Relaxed point defects in Ca3Bi2Au2 (Immm)

Each is one defect in a periodic cell, named by the atoms that it adds and removes. Nearby atoms may have rearranged, and its site needn't be the most stable one. Unless it was free, the lattice is the bulk crystal's, which may come from another functional.

One Bi vacancy (Au14Bi13Ca21), relaxed in r2SCAN+rVV10:
48
Lattice="-4.3792 0 -9.2184 -6.5688 -9.7484 -2.3046 -10.948 9.7484 -2.3046" pbc="T T T"
Bi -15.202 -2.978 -11.494
Ca -17.545 0.074 -11.501
Bi -15.373 3.042 -11.518
Ca -15.398 6.341 -11.544
Ca -13.3 0.051 -11.366
Au -6.533 -1.182 -9.368
Au -6.406 1.436 -9.395
Au -10.978 1.188 -9.279
Ca -17.557 3.731 -9.251
Bi -8.793 -6.712 -9.238
Ca -8.841 -3.421 -9.213
Au -15.323 -1.264 -9.197
Au -15.446 1.371 -9.154
Ca -8.786 3.439 -9.205
Ca -13.133 3.485 -9.24
Bi -13.191 6.792 -9.202
Ca -13.122 -3.674 -9.145
Au -11.12 -1.389 -8.926
Ca -4.22 0.063 -7.106
Ca -17.501 0.115 -6.952
Au -13.187 8.517 -6.962
Au -8.688 -8.361 -6.872
Ca -11.048 -6.433 -6.941
Bi -15.367 -2.987 -6.902
Bi -6.619 -2.619 -6.929
Ca -13.326 0.032 -6.876
Ca -8.981 0.004 -6.921
Bi -10.999 2.862 -6.924
Bi -15.395 3.181 -6.921
Ca -10.964 6.272 -6.928
Bi -10.919 -3.216 -6.803
Bi -6.628 2.624 -6.819
Bi -8.802 -6.546 -4.659
Au -10.96 -1.336 -4.663
Au -15.384 1.369 -4.701
Bi -13.307 6.813 -4.669
Ca -13.152 -3.6 -4.551
Ca -4.641 -3.223 -4.56
Au -15.256 -1.26 -4.591
Ca -8.757 3.406 -4.604
Ca -13.182 3.524 -4.627
Ca -8.558 -3.256 -4.526
Au -10.997 1.279 -4.512
Au -6.621 -0.841 -4.193
Bi -6.595 2.797 -2.371
Ca -4.197 0.137 -2.257
Ca -6.626 -6.013 -2.246
Au -6.65 -2.857 -2.159
